Relaxed point defects in Sr2SnO3 (P21/c)

Each is one defect in a periodic cell, named by the atoms that it adds and removes. Nearby atoms may have rearranged, and its site needn't be the most stable one. Unless it was free, the lattice is the bulk crystal's, which may come from another functional.

One O vacancy (O47Sn16Sr32, charge +2), relaxed in r2SCAN:
95
Lattice="0.1525 -10.6199 -7.4533 -0.1525 -10.6199 7.4533 -10.6707 0 -7.4591" pbc="T T T"
O -9.239 -11.419 -12.401
Sr -9.284 -13.543 -10.674
O -6.658 -9.825 -10.215
Sn -9.219 -6.386 -9.933
Sr -9.333 -9.857 -9.806
O -8.576 -11.92 -8.956
Sn -6.561 -11.552 -8.888
O -3.081 -11.834 -8.835
O -9.334 -4.646 -8.728
Sr -6.568 -15.076 -8.633
O -9.276 -15.186 -8.46
O -9.57 -7.736 -8.414
O -9.508 -18.429 -8.331
Sr -6.537 -8.18 -7.987
Sr -9.3 -13.079 -6.901
Sr -3.932 -13.094 -6.911
Sr -9.331 -2.529 -6.937
O -6.436 -13.525 -6.576
O -6.446 -2.917 -6.573
O -6.653 -16.705 -6.457
O -6.651 -6.107 -6.492
Sr -9.314 -16.694 -6.423
Sr -9.364 -6.239 -6.364
Sr -3.955 -6.107 -6.332
Sn -9.317 -9.731 -6.126
Sn -3.977 -9.714 -6.084
O -1.957 -9.482 -6.078
O -7.309 -9.391 -5.987
Sn -9.507 -20.224 -5.946
O -7.555 -19.85 -5.903
O -8.673 -14.732 -5.154
O -3.233 -14.688 -5.164
O -8.7 -4.161 -5.229
Sn -6.647 -14.995 -5.122
Sn -1.22 -15.017 -5.136
Sn -6.673 -4.402 -5.129
O -3.228 -4.08 -5.145
Sr -1.322 -11.525 -4.855
Sr -6.679 -0.8 -4.908
Sr -6.64 -11.455 -4.845
O -9.318 -11.398 -4.733
O -3.957 -11.415 -4.709
O -9.658 -8.239 -4.731
O -4.109 -8.212 -4.626
Sr -6.627 -7.756 -4.27
Sr -1.516 -7.819 -4.309
Sr -6.483 -18.337 -4.227
Sr -4.032 -13.472 -3.169
Sr -9.339 -13.42 -3.173
Sr -3.993 -2.821 -3.168
O -6.465 -2.376 -2.902
O -1.044 -13.011 -2.784
O -1.305 -9.834 -2.775
O -6.525 -12.99 -2.739
O -6.724 -9.821 -2.732
Sr -9.411 -9.743 -2.667
Sr -4.064 -9.789 -2.563
Sr -3.963 -20.422 -2.544
Sn -3.988 -16.831 -2.352
Sn -4.034 -6.219 -2.352
O -7.362 -17.186 -2.281
O -1.973 -17.085 -2.293
O -7.424 -6.547 -2.27
O -2.004 -6.502 -2.316
Sn -9.442 -6.3 -2.35
O -3.347 -11.834 -1.428
O -8.782 -11.73 -1.353
Sn -1.337 -11.532 -1.356
Sn -6.753 -11.495 -1.319
Sn -1.234 -0.842 -1.289
Sr -6.71 -15.112 -1.172
Sr -1.315 -4.432 -1.199
Sr -1.326 -15.039 -1.119
O -4.004 -15.131 -0.972
O -4.025 -4.513 -1
O -4.215 -18.326 -0.918
O -4.254 -7.71 -0.91
Sr -1.382 -18.727 -0.563
Sr -1.401 -8.131 -0.56
Sr -6.765 -8.142 -0.526
Sr -4.092 -13.084 0.567
O -1.123 -2.922 0.853
O -1.376 -16.731 1.049
O -1.087 -13.549 0.951
O -1.42 -6.102 0.976
Sr -4.063 -6.116 1.11
Sn -4.083 -9.692 1.425
O -2.068 -9.458 1.416
Sn -1.364 -15.022 2.394
Sr -1.371 -11.489 2.623
O -4.074 -11.405 2.76
O -4.226 -8.203 2.881
Sr -1.457 -7.785 3.167
O -1.079 -12.931 4.752
O -1.471 -9.809 4.762

One O vacancy (O47Sn16Sr32, charge +1, atomic moments summing to 0.5 μB), loosely relaxed in r2SCAN:
95
Lattice="0.1525 -10.6199 -7.4533 -0.1525 -10.6199 7.4533 -10.6707 0 -7.4591" pbc="T T T"
O -9.215 -11.421 -12.222
Sr -9.267 -13.506 -10.663
O -6.611 -9.82 -10.182
Sr -9.3 -9.863 -9.889
Sn -9.24 -6.358 -9.915
O -8.566 -11.898 -8.921
O -3.145 -11.836 -8.869
Sn -6.552 -11.544 -8.846
O -9.337 -4.62 -8.66
Sr -6.577 -15.07 -8.62
O -9.279 -15.168 -8.454
O -9.529 -18.356 -8.398
O -9.559 -7.733 -8.404
Sr -6.563 -8.173 -7.985
Sr -9.31 -13.082 -6.909
Sr -3.912 -13.092 -6.903
Sr -9.338 -2.446 -6.932
O -6.652 -16.704 -6.469
O -6.402 -13.533 -6.55
O -6.656 -6.101 -6.48
Sr -9.323 -16.703 -6.432
Sr -9.362 -6.189 -6.364
Sr -3.949 -6.128 -6.343
Sn -9.33 -9.715 -6.102
Sn -3.97 -9.711 -6.075
O -1.953 -9.467 -6.064
O -7.318 -9.395 -5.986
Sn -9.448 -20.208 -5.889
O -7.443 -19.876 -5.883
O -8.668 -14.725 -5.178
O -3.248 -14.712 -5.17
O -8.702 -4.11 -5.241
O -3.241 -4.095 -5.168
Sn -6.648 -15.009 -5.11
Sn -1.231 -15.019 -5.117
Sn -6.683 -4.388 -5.13
Sr -6.679 -0.799 -4.875
Sr -6.658 -11.467 -4.843
Sr -1.291 -11.488 -4.847
O -9.341 -11.409 -4.744
O -3.948 -11.412 -4.711
O -9.643 -8.23 -4.69
O -4.113 -8.209 -4.62
Sr -6.639 -7.768 -4.265
Sr -1.451 -7.814 -4.303
Sr -6.517 -18.337 -4.224
Sr -9.403 -13.458 -3.201
Sr -3.988 -13.468 -3.175
Sr -3.977 -2.829 -3.183
O -6.446 -2.372 -2.856
O -6.446 -12.995 -2.763
O -1.059 -13.013 -2.79
O -6.728 -9.826 -2.735
O -1.334 -9.825 -2.742
Sr -3.97 -20.413 -2.568
Sr -9.424 -9.773 -2.629
Sr -4.051 -9.788 -2.562
Sn -3.986 -16.838 -2.352
Sn -9.415 -6.252 -2.388
Sn -4.031 -6.216 -2.359
O -7.377 -17.17 -2.269
O -1.972 -17.119 -2.283
O -7.4 -6.536 -2.274
O -2.006 -6.507 -2.304
O -8.765 -11.833 -1.463
O -3.346 -11.831 -1.42
Sn -1.336 -11.534 -1.357
Sn -1.285 -0.897 -1.351
Sn -6.758 -11.516 -1.344
Sr -6.743 -15.086 -1.167
Sr -1.325 -4.447 -1.162
Sr -1.323 -15.059 -1.128
O -4.003 -15.139 -0.984
O -4.029 -4.518 -0.995
O -4.245 -18.33 -0.925
O -4.274 -7.708 -0.926
Sr -1.345 -18.761 -0.55
Sr -1.376 -8.138 -0.559
Sr -6.78 -8.156 -0.521
Sr -4.087 -13.089 0.558
O -1.1 -13.551 0.937
O -6.571 -13.527 0.886
O -1.125 -2.917 0.894
O -1.387 -16.737 1.024
O -1.411 -6.103 0.981
Sr -4.066 -6.135 1.105
Sn -4.087 -9.698 1.395
O -2.072 -9.442 1.409
Sn -1.377 -15.028 2.378
Sr -1.394 -11.481 2.597
O -4.081 -11.407 2.735
O -4.258 -8.212 2.848
Sr -1.452 -7.791 3.165
O -1.183 -12.993 4.665
O -1.482 -9.822 4.73

One Sr vacancy (O48Sn16Sr31, charge -2), loosely relaxed in r2SCAN:
95
Lattice="0.1525 -10.6199 -7.4533 -0.1525 -10.6199 7.4533 -10.6707 0 -7.4591" pbc="T T T"
O -9.181 -11.432 -12.203
O -9.339 -8.355 -11.739
Sr -9.265 -13.451 -10.645
O -6.596 -9.83 -10.151
Sr -9.295 -9.832 -9.854
Sn -9.285 -6.22 -9.832
O -3.179 -11.799 -8.909
O -8.537 -11.914 -8.842
Sn -6.532 -11.562 -8.809
O -9.245 -15.054 -8.686
Sr -6.616 -15.081 -8.58
O -9.545 -7.69 -8.362
O -4.235 -7.66 -8.398
O -9.26 -4.482 -8.43
Sr -6.635 -8.141 -8.017
Sr -9.33 -13.266 -6.918
Sr -3.891 -13.093 -6.927
Sr -9.316 -2.433 -6.893
O -6.426 -16.665 -6.548
O -6.328 -13.549 -6.55
O -6.715 -6.109 -6.459
Sr -3.954 -6.167 -6.305
Sr -9.355 -6.15 -6.329
Sn -9.358 -9.767 -6.161
Sn -3.926 -9.711 -6.117
O -7.335 -9.496 -6.057
Sn -9.372 -20.216 -5.927
O -1.921 -9.354 -5.95
O -3.253 -14.723 -5.199
O -8.679 -4.085 -5.173
O -3.265 -4.064 -5.17
Sn -6.64 -15.057 -5.123
Sn -1.244 -15.013 -5.112
O -8.573 -14.54 -5.063
Sn -6.665 -4.393 -5.106
Sr -6.699 -11.557 -4.868
Sr -1.239 -11.432 -4.854
O -9.404 -11.422 -4.763
O -3.916 -11.419 -4.75
O -9.617 -8.263 -4.752
Sr -6.667 -0.828 -4.845
O -4.31 -8.263 -4.687
O -4.244 -18.855 -4.635
Sr -6.815 -18.347 -4.311
Sr -6.735 -7.822 -4.322
Sr -1.087 -7.702 -4.29
Sr -9.439 -13.463 -3.151
Sr -3.972 -13.468 -3.187
Sr -3.973 -2.837 -3.18
O -1.109 -13.011 -2.824
O -6.764 -9.844 -2.785
O -6.434 -2.383 -2.84
O -6.412 -12.981 -2.741
Sr -9.428 -9.821 -2.69
O -1.349 -9.827 -2.709
Sr -4.025 -20.334 -2.571
Sr -4.041 -9.735 -2.615
Sn -4 -16.832 -2.367
O -7.384 -6.465 -2.375
Sn -9.417 -6.238 -2.415
Sn -3.999 -6.219 -2.386
O -7.424 -17.115 -2.272
O -1.977 -6.535 -2.308
O -1.992 -17.217 -2.225
O -3.383 -11.81 -1.451
O -8.748 -11.814 -1.435
Sn -6.733 -11.474 -1.351
Sn -1.368 -11.549 -1.366
Sn -1.323 -0.864 -1.366
Sr -6.746 -15.056 -1.16
O -9.59 -7.879 -1.169
Sr -1.311 -4.458 -1.157
Sr -1.28 -15.148 -1.123
O -4.017 -15.123 -1.008
O -4.278 -7.706 -0.961
O -3.937 -4.503 -1.043
Sr -1.372 -8.15 -0.555
Sr -6.925 -8.042 -0.535
Sr -1.147 -18.725 -0.444
Sr -4.077 -13.099 0.54
O -1.148 -13.582 0.864
O -6.56 -13.527 0.9
O -1.126 -2.904 0.913
O -1.621 -16.733 1.004
O -1.373 -6.089 0.967
Sr -4.094 -6.187 1.12
Sn -4.11 -9.696 1.371
O -7.502 -9.405 1.448
O -2.082 -9.392 1.457
Sn -1.39 -15.073 2.306
Sr -1.419 -11.494 2.569
O -4.089 -11.406 2.726
Sr -1.394 -7.782 3.202
O -1.22 -12.985 4.675
O -1.486 -9.851 4.671

One Sn vacancy (O48Sn15Sr32, charge -2), relaxed in r2SCAN:
95
Lattice="0.1525 -10.6199 -7.4533 -0.1525 -10.6199 7.4533 -10.6707 0 -7.4591" pbc="T T T"
O -9.295 -11.601 -12.094
O -9.285 -7.781 -11.705
Sr -9.278 -13.513 -10.596
Sr -9.249 -9.848 -10.256
O -6.333 -13.041 -10.223
O -6.621 -9.844 -10.176
Sn -9.282 -6.377 -10.04
O -8.597 -11.851 -8.86
Sn -6.586 -11.544 -8.801
Sr -6.595 -15.118 -8.588
O -9.488 -7.786 -8.491
O -9.293 -15.192 -8.39
O -4.158 -7.702 -8.383
O -9.532 -18.431 -8.315
O -9.239 -4.309 -8.276
Sr -6.658 -8.159 -8.065
Sr -9.318 -13.118 -6.868
Sr -3.873 -13.12 -6.94
Sr -9.33 -2.369 -6.81
O -6.72 -16.725 -6.478
O -6.424 -13.549 -6.546
Sr -9.33 -6.095 -6.452
O -6.673 -6.102 -6.475
O -6.464 -2.884 -6.512
Sr -9.355 -16.849 -6.269
Sr -3.983 -6.137 -6.331
Sn -9.341 -9.698 -6.101
Sn -3.88 -9.725 -6.085
O -7.305 -9.414 -6.037
O -1.842 -9.415 -5.999
Sn -1.26 -15.014 -5.168
O -3.291 -14.78 -5.203
Sn -6.667 -15.035 -5.101
O -8.692 -14.75 -5.13
Sn -6.666 -4.386 -5.083
O -8.68 -4.165 -5.101
Sr -6.638 -11.47 -4.9
Sr -1.114 -11.475 -4.875
Sr -6.844 -0.807 -4.865
O -9.321 -11.406 -4.72
O -3.954 -11.426 -4.734
O -9.549 -8.195 -4.665
O -4.171 -8.243 -4.653
Sr -6.601 -18.387 -4.297
Sr -6.704 -7.781 -4.294
Sr -1.258 -7.794 -4.255
Sr -4.029 -13.488 -3.215
Sr -4.04 -2.821 -3.206
Sr -9.352 -13.475 -3.088
O -1.094 -13.076 -2.791
O -6.571 -13.025 -2.849
O -1.331 -9.866 -2.757
O -6.758 -9.835 -2.774
Sr -4.023 -20.399 -2.66
Sr -9.446 -9.761 -2.651
Sr -4.036 -9.751 -2.551
Sn -4.053 -16.829 -2.358
Sn -4.018 -6.182 -2.44
O -7.41 -17.1 -2.312
O -2.033 -17.119 -2.253
O -7.484 -6.514 -2.326
Sn -9.504 -6.273 -2.305
O -2.037 -6.629 -2.23
O -3.361 -11.879 -1.513
O -3.305 -1.206 -1.475
O -8.759 -11.709 -1.373
Sn -1.349 -11.565 -1.39
Sn -6.731 -11.525 -1.403
Sn -1.294 -0.889 -1.335
Sr -1.161 -4.52 -1.214
Sr -6.845 -15.072 -1.11
Sr -1.36 -15.071 -1.095
O -4.51 -7.626 -1.062
O -4.036 -15.125 -0.983
O -4.044 -4.518 -1.031
Sr -1.361 -18.766 -0.562
Sr -1.239 -8.251 -0.525
Sr -6.881 -8.188 -0.536
Sr -4.168 -13.01 0.528
O -1.239 -2.898 0.845
O -1.387 -6.102 0.933
O -1.432 -16.739 1.024
O -1.089 -13.564 0.963
Sr -4.084 -6.207 1.032
Sn -4.159 -9.677 1.326
O -6.531 -9.417 1.491
O -1.934 -9.404 1.506
O -3.443 -14.654 2.218
Sn -1.441 -15.024 2.387
Sr -1.409 -11.458 2.583
O -4.142 -11.382 2.717
O -4.18 -8.164 2.794
Sr -1.437 -7.756 3.159
O -1.14 -12.974 4.691
O -1.479 -9.808 4.745

One interstitial O atom (O49Sn16Sr32, charge -2), loosely relaxed in r2SCAN:
97
Lattice="0.1525 -10.6199 -7.4533 -0.1525 -10.6199 7.4533 -10.6707 0 -7.4591" pbc="T T T"
O -9.225 -11.418 -12.115
O -9.49 -8.253 -12.084
Sr -9.301 -13.462 -10.588
O -6.672 -9.852 -10.183
Sr -9.326 -9.827 -10.005
Sn -9.272 -6.243 -9.763
O -8.552 -11.843 -8.835
Sn -6.545 -11.539 -8.822
Sr -6.527 -15.12 -8.617
O -9.546 -18.337 -8.354
O -9.192 -15.153 -8.428
O -9.207 -4.5 -8.449
O -9.41 -7.771 -8.333
Sr -6.647 -8.13 -8.042
Sr -3.896 -13.162 -6.919
Sr -9.3 -13.141 -6.895
Sr -9.307 -2.472 -6.874
O -6.411 -13.581 -6.59
O -6.747 -16.78 -6.482
O -6.659 -6.079 -6.467
O -6.416 -2.852 -6.51
Sr -3.932 -6.064 -6.414
Sr -9.386 -16.782 -6.312
Sr -9.393 -6.101 -6.329
Sn -9.443 -20.374 -6.064
Sn -3.963 -9.709 -6.128
O -7.366 -9.472 -6.091
Sn -9.379 -9.702 -6.042
O -1.939 -9.454 -6.008
O -3.212 -14.817 -5.267
Sn -6.617 -15.088 -5.152
O -8.64 -14.759 -5.134
Sn -6.632 -4.369 -5.092
O -8.653 -4.077 -5.114
Sn -1.185 -14.977 -4.995
Sr -6.636 -11.514 -4.911
Sr -6.628 -0.819 -4.855
O -3.99 -11.466 -4.842
Sr -1.323 -11.546 -4.82
O -9.303 -11.416 -4.715
O -4.203 -8.291 -4.624
O -9.459 -8.216 -4.594
Sr -6.802 -18.453 -4.307
Sr -6.686 -7.803 -4.312
Sr -1.304 -7.807 -4.269
O -4.393 -18.513 -4.058
Sr -4.045 -13.688 -3.257
O -1.168 -13.494 -3.27
Sr -9.352 -13.469 -3.16
Sr -3.965 -2.813 -3.182
O -6.53 -13.055 -2.853
O -6.739 -9.867 -2.772
O -6.453 -2.395 -2.818
Sr -9.378 -9.785 -2.555
Sr -4.001 -9.842 -2.612
O -1.363 -9.831 -2.629
Sr -4.016 -20.38 -2.533
Sn -4.085 -16.98 -2.548
Sn -4.026 -6.249 -2.411
O -7.401 -17.102 -2.331
O -7.401 -6.568 -2.291
O -2.019 -6.549 -2.316
Sn -9.408 -6.212 -2.317
O -2.049 -17.182 -2.229
O -3.311 -12.031 -1.779
O -8.688 -11.82 -1.394
Sn -6.669 -11.566 -1.411
O -3.256 -1.245 -1.406
Sn -1.246 -0.942 -1.418
Sn -1.406 -11.572 -1.291
Sr -6.616 -15.096 -1.127
Sr -1.467 -15.069 -1.147
O -4 -4.527 -1.064
Sr -1.329 -4.496 -1.113
O -4.352 -18.309 -0.964
O -4.306 -7.754 -1.003
O -4.009 -14.992 -0.804
Sr -1.351 -18.785 -0.521
Sr -6.731 -8.178 -0.536
Sr -1.37 -8.16 -0.511
O -2.446 -10.786 0.395
Sr -4.001 -12.972 0.502
O -1.197 -6.05 0.702
O -1.435 -16.759 1.013
O -1.036 -13.592 0.97
O -1.093 -2.867 1.007
Sr -3.879 -6.365 1.197
Sn -4.038 -9.706 1.326
O -7.583 -9.48 1.379
O -2.495 -8.459 1.621
O -3.375 -14.645 2.299
Sn -1.379 -15.034 2.407
Sr -1.41 -11.432 2.558
O -4.049 -11.29 2.833
Sr -1.202 -7.629 3.334
O -1.192 -13.003 4.543
O -1.415 -9.82 4.708

One interstitial O atom (O49Sn16Sr32, charge -3, atomic moments summing to 0.5 μB), relaxed in r2SCAN:
97
Lattice="0.1525 -10.6199 -7.4533 -0.1525 -10.6199 7.4533 -10.6707 0 -7.4591" pbc="T T T"
O -9.26 -11.449 -12.152
O -9.488 -8.282 -12.035
Sr -9.4 -13.545 -10.638
O -6.694 -9.864 -10.178
Sr -9.341 -9.894 -9.951
Sn -9.27 -6.241 -9.755
O -8.508 -12.013 -9
O -3.118 -11.814 -8.833
Sn -6.548 -11.537 -8.821
Sr -6.553 -15.063 -8.633
O -9.537 -18.356 -8.426
O -9.217 -15.141 -8.396
O -9.207 -4.495 -8.445
O -9.423 -7.764 -8.339
Sr -6.658 -8.16 -8.005
Sr -3.898 -13.167 -6.919
Sr -9.314 -13.086 -6.936
Sr -9.328 -2.473 -6.892
O -6.393 -13.579 -6.572
O -6.755 -16.78 -6.474
O -6.608 -6.059 -6.47
Sr -9.383 -16.746 -6.391
Sr -3.924 -6.09 -6.423
Sr -9.34 -6.123 -6.313
Sn -3.973 -9.694 -6.104
Sn -9.454 -20.372 -6.045
Sn -9.445 -9.688 -6.021
O -7.399 -9.389 -6
O -1.945 -9.448 -6.041
O -3.238 -14.845 -5.282
O -8.667 -14.746 -5.163
O -8.631 -4.062 -5.152
Sn -6.647 -15.078 -5.139
Sn -6.612 -4.369 -5.079
O -3.222 -4.074 -5.148
Sn -1.215 -15.003 -5.013
Sr -6.668 -11.48 -4.931
O -3.974 -11.464 -4.838
Sr -1.329 -11.537 -4.847
Sr -6.624 -0.842 -4.84
O -9.294 -11.456 -4.706
O -4.141 -8.274 -4.593
O -9.258 -7.974 -4.392
Sr -6.897 -18.458 -4.282
Sr -6.683 -7.775 -4.269
Sr -1.3 -7.82 -4.254
O -4.521 -18.474 -4.049
Sr -4.027 -13.666 -3.263
O -1.268 -13.485 -3.291
Sr -9.363 -13.473 -3.172
Sr -3.869 -2.804 -3.169
O -6.532 -13.055 -2.87
O -6.275 -2.351 -2.801
O -6.718 -9.869 -2.747
O -1.366 -9.86 -2.656
Sr -4.002 -20.351 -2.588
Sn -4.106 -16.979 -2.558
Sr -9.369 -9.785 -2.6
Sr -4.002 -9.828 -2.588
Sn -9.388 -6.231 -2.393
Sn -4.024 -6.247 -2.392
O -2.062 -17.226 -2.29
O -7.4 -17.104 -2.285
O -2.019 -6.592 -2.276
O -7.376 -6.519 -2.253
O -3.343 -12.014 -1.735
O -8.695 -11.825 -1.401
Sn -6.67 -11.581 -1.412
Sn -1.252 -0.94 -1.407
Sn -1.406 -11.594 -1.315
Sr -1.448 -15.118 -1.171
Sr -6.598 -15.095 -1.117
O -3.972 -4.515 -1.066
Sr -1.322 -4.54 -1.083
O -4.35 -18.32 -0.972
O -4.35 -7.746 -0.985
O -3.977 -15 -0.792
Sr -1.339 -18.796 -0.561
Sr -6.767 -8.177 -0.538
Sr -1.356 -8.201 -0.445
O -2.37 -10.695 0.363
Sr -3.957 -13 0.521
O -1.153 -6.074 0.75
O -1.082 -13.571 0.944
O -1.413 -16.755 0.974
O -6.507 -13.48 0.967
O -1.119 -2.888 0.99
Sr -3.993 -6.389 1.244
Sn -4.047 -9.743 1.261
O -7.591 -9.498 1.388
O -2.616 -8.407 1.66
Sn -1.369 -15.032 2.373
Sr -1.376 -11.391 2.547
O -4.005 -11.286 2.798
Sr -1.133 -7.649 3.269
O -1.221 -13.005 4.553
O -1.428 -9.823 4.731

One interstitial Sr atom (O48Sn16Sr33, charge +2), loosely relaxed in r2SCAN:
97
Lattice="0.1525 -10.6199 -7.4533 -0.1525 -10.6199 7.4533 -10.6707 0 -7.4591" pbc="T T T"
O -9.15 -11.329 -12.147
O -9.4 -8.191 -12.004
Sr -9.296 -13.3 -10.606
O -6.62 -9.879 -10.208
Sr -9.282 -9.772 -9.994
Sn -9.319 -6.193 -9.774
Sn -6.535 -11.611 -8.975
O -3.191 -11.823 -8.924
O -8.545 -11.812 -8.819
O -9.161 -15.152 -8.55
Sr -6.546 -15.084 -8.57
O -9.201 -18.397 -8.44
O -9.253 -4.525 -8.35
O -9.472 -7.716 -8.349
Sr -6.749 -8.141 -8.074
Sr -9.295 -13.158 -6.895
Sr -3.986 -13.039 -6.929
Sr -9.29 -2.42 -6.851
O -6.603 -16.693 -6.527
O -6.441 -13.535 -6.515
O -6.761 -6.297 -6.409
O -6.5 -2.783 -6.445
Sr -9.204 -16.841 -6.343
Sr -9.299 -6.109 -6.274
Sn -9.4 -9.842 -6.182
O -7.366 -9.695 -6.197
Sn -4.017 -9.642 -6.124
O -2.034 -9.094 -6.054
Sn -9.33 -20.288 -5.997
O -7.342 -19.919 -6.043
O -3.286 -4.546 -5.523
O -8.66 -14.789 -5.158
O -3.257 -14.591 -5.246
Sn -6.631 -15.047 -5.093
Sn -1.283 -15.008 -4.965
Sr -4.877 -6.131 -4.953
O -8.791 -4.018 -5.046
Sr -6.534 -0.679 -4.976
O -3.936 -11.353 -4.877
Sr -1.289 -11.377 -4.916
Sr -6.698 -11.604 -4.843
O -9.364 -11.524 -4.753
Sn -6.811 -3.976 -4.799
O -9.55 -8.357 -4.703
O -4.486 -8.395 -4.554
Sr -7.058 -8.118 -4.366
Sr -6.672 -18.408 -4.208
Sr -1.156 -7.713 -4.175
Sr -9.418 -13.567 -3.151
Sr -4.01 -13.429 -3.223
Sr -3.789 -2.829 -3.196
O -6.661 -2.454 -3.131
O -1.084 -12.929 -2.881
Sn -3.927 -16.781 -2.823
O -6.484 -13.091 -2.765
O -1.371 -9.783 -2.762
Sr -9.405 -9.937 -2.654
O -6.807 -9.934 -2.749
Sr -3.998 -20.329 -2.571
Sr -4.062 -9.754 -2.55
O -7.249 -6.469 -2.48
O -7.46 -17.035 -2.351
Sn -9.285 -6.254 -2.416
O -1.866 -6.486 -2.128
Sn -3.866 -6.221 -2.075
O -2.077 -17.382 -2.005
O -4.735 -18.168 -1.557
O -3.367 -11.833 -1.475
Sr -1.139 -15.085 -1.365
O -8.773 -11.9 -1.447
Sn -1.359 -11.499 -1.401
Sn -1.329 -0.964 -1.357
O -3.965 -15.178 -1.302
Sn -6.752 -11.597 -1.348
Sr -6.705 -15.169 -1.001
O -3.951 -4.489 -0.901
Sr -1.24 -4.437 -0.935
O -4.159 -7.731 -0.732
Sr -0.873 -18.992 -0.56
Sr -6.74 -8.139 -0.595
Sr -1.278 -8.156 -0.445
Sr -3.342 -17.098 0.122
Sr -4.026 -13.186 0.472
O -1.031 -16.707 0.808
O -1.216 -13.579 0.776
O -1.361 -6.089 1.121
O -1 -2.922 1.108
Sn -4.007 -9.746 1.342
Sr -4.083 -6.143 1.261
O -2.018 -9.398 1.539
Sn -1.369 -15.089 2.18
Sr -1.353 -11.503 2.574
O -3.968 -11.557 2.668
O -4.381 -8.321 2.805
Sr -1.317 -7.791 3.242
O -1.266 -13.074 4.672
O -1.365 -9.888 4.761

One interstitial Sr atom (O48Sn16Sr33, charge +1, atomic moments summing to 0.5 μB), loosely relaxed in r2SCAN:
97
Lattice="0.1525 -10.6199 -7.4533 -0.1525 -10.6199 7.4533 -10.6707 0 -7.4591" pbc="T T T"
O -9.125 -11.343 -12.139
O -9.426 -8.206 -12.01
Sr -9.299 -13.326 -10.623
O -6.641 -9.869 -10.207
Sr -9.287 -9.775 -9.998
Sn -9.367 -6.2 -9.754
Sn -6.539 -11.601 -8.976
O -3.189 -11.806 -8.93
O -8.55 -11.823 -8.842
O -9.161 -15.168 -8.551
Sr -6.553 -15.086 -8.597
O -9.185 -18.405 -8.406
O -9.266 -4.525 -8.355
O -9.497 -7.725 -8.327
Sr -6.745 -8.141 -8.077
Sr -4.038 -13.015 -6.958
Sr -9.297 -13.167 -6.915
Sr -9.281 -2.437 -6.854
O -6.524 -13.493 -6.605
O -6.607 -16.663 -6.52
O -6.466 -2.776 -6.463
O -6.738 -6.303 -6.408
Sr -9.209 -16.846 -6.321
Sr -9.302 -6.094 -6.27
Sn -9.395 -9.839 -6.179
O -7.358 -9.7 -6.19
Sn -4.014 -9.64 -6.12
Sn -9.312 -20.306 -5.989
O -7.329 -19.898 -6.016
O -2.02 -9.155 -6.022
O -3.255 -14.53 -5.311
O -8.68 -14.789 -5.152
Sn -6.636 -14.992 -5.132
O -8.736 -4.02 -5.051
Sr -4.841 -6.139 -4.975
Sr -6.517 -0.664 -4.964
Sn -1.297 -15.041 -4.943
O -3.972 -11.355 -4.884
Sr -1.298 -11.418 -4.921
Sr -6.708 -11.607 -4.824
Sn -6.76 -3.971 -4.817
O -9.361 -11.521 -4.743
O -9.531 -8.347 -4.709
O -4.469 -8.4 -4.541
Sr -7.047 -8.108 -4.367
Sr -6.647 -18.376 -4.171
Sr -1.173 -7.724 -4.177
Sr -4.013 -13.452 -3.249
Sr -3.783 -2.817 -3.198
Sr -9.425 -13.572 -3.138
O -6.632 -2.454 -3.13
Sn -3.91 -16.743 -2.918
O -1.069 -12.923 -2.863
O -1.378 -9.787 -2.752
O -6.479 -13.085 -2.717
Sr -9.407 -9.925 -2.653
O -6.808 -9.931 -2.749
Sr -3.975 -20.284 -2.555
Sr -4.069 -9.763 -2.543
O -7.265 -6.478 -2.48
Sn -9.302 -6.272 -2.397
O -7.52 -17.05 -2.339
O -1.889 -6.484 -2.129
Sn -3.888 -6.22 -2.072
O -2.068 -17.481 -1.917
O -4.766 -18.139 -1.604
O -3.377 -11.844 -1.501
Sr -1.176 -15.118 -1.404
O -8.783 -11.892 -1.445
Sn -1.371 -11.498 -1.392
O -3.894 -15.159 -1.313
Sn -6.762 -11.584 -1.32
Sn -1.324 -0.963 -1.343
Sr -6.646 -15.21 -1.064
O -3.968 -4.465 -0.933
Sr -1.265 -4.426 -0.908
O -4.168 -7.718 -0.713
Sr -6.738 -8.128 -0.571
Sr -0.859 -19.019 -0.513
Sr -1.291 -8.144 -0.428
Sr -3.361 -17.103 0.064
Sr -4.007 -13.195 0.453
O -1.214 -13.594 0.749
O -1.043 -16.741 0.87
O -1.332 -6.077 1.087
O -0.976 -2.925 1.113
Sn -3.989 -9.756 1.333
Sr -4.068 -6.127 1.296
O -2.008 -9.378 1.569
O -3.438 -15.15 1.928
Sn -1.372 -15.084 2.176
Sr -1.343 -11.49 2.587
O -3.951 -11.56 2.656
O -4.417 -8.361 2.792
Sr -1.324 -7.757 3.288
O -1.262 -13.068 4.687
O -1.345 -9.902 4.761
